Relaxed surfaces of TbZrSb2Ni2 (P-4m2)

Miller indices refer to the conventional cell with roughly a = 4.4 Å, c = 6.2 Å. A slab's termination, or an adsorbate's site, needn't be the most stable one. Unless it was free, the lattice is the bulk crystal's, which may come from another functional.

A (112) slab with C added as an adsorbate (1 C, 8 Ni, 8 Sb, 4 Tb and 4 Zr atoms), relaxed in RPBE with the first 12 atoms held:
25
Lattice="6.3072 0 0 0 8.9226 0 0 0 22.2322" pbc="T T F"
Sb 3.134 8.879 6.339
Tb 0.057 4.521 6.379
Sb 3.204 4.531 6.438
Ni 4.807 2.121 6.646
Zr 6.296 8.897 6.669
Ni 4.716 6.796 6.758
Tb 3.15 2.22 8.696
Sb 0.011 2.282 8.746
Ni 1.539 8.84 8.708
Ni 1.527 4.545 8.787
Zr 3.12 6.705 8.755
Sb 6.282 6.664 8.781
Sb 3.377 8.892 10.817
Ni 4.695 6.613 10.934
Ni 4.701 2.319 11.007
Sb 3.092 4.493 10.973
Zr 6.249 4.457 10.987
Tb 0.19 0.026 11.202
C 2.401 0.129 12.81
Zr 2.981 2.136 13.029
Ni 1.381 4.357 12.976
Tb 2.967 6.817 13.241
Sb 6.078 6.495 13.427
Sb 5.996 2.409 13.496
Ni 0.757 0.03 13.718

A (112) slab (8 Ni, 8 Sb, 4 Tb and 4 Zr atoms), relaxed in RPBE with the first 12 atoms held:
24
Lattice="6.3072 0 0 0 8.9226 0 0 0 22.2322" pbc="T T F"
Sb 3.134 8.879 6.339
Tb 0.057 4.521 6.379
Sb 3.204 4.531 6.438
Ni 4.807 2.121 6.646
Zr 6.296 8.897 6.669
Ni 4.716 6.796 6.758
Tb 3.15 2.22 8.696
Sb 0.011 2.282 8.746
Ni 1.539 8.84 8.708
Ni 1.527 4.545 8.787
Zr 3.12 6.705 8.755
Sb 6.282 6.664 8.781
Ni 4.681 6.619 10.947
Tb 6.304 0.019 11.035
Ni 4.693 2.323 11.024
Sb 3.128 4.5 10.951
Zr 6.273 4.458 10.977
Sb 3.164 8.88 10.986
Ni 1.561 4.366 12.976
Ni 1.651 0.117 13.088
Zr 3.14 2.266 13.061
Sb 0.052 6.631 13.292
Sb 6.286 2.282 13.395
Tb 3.21 6.643 13.353
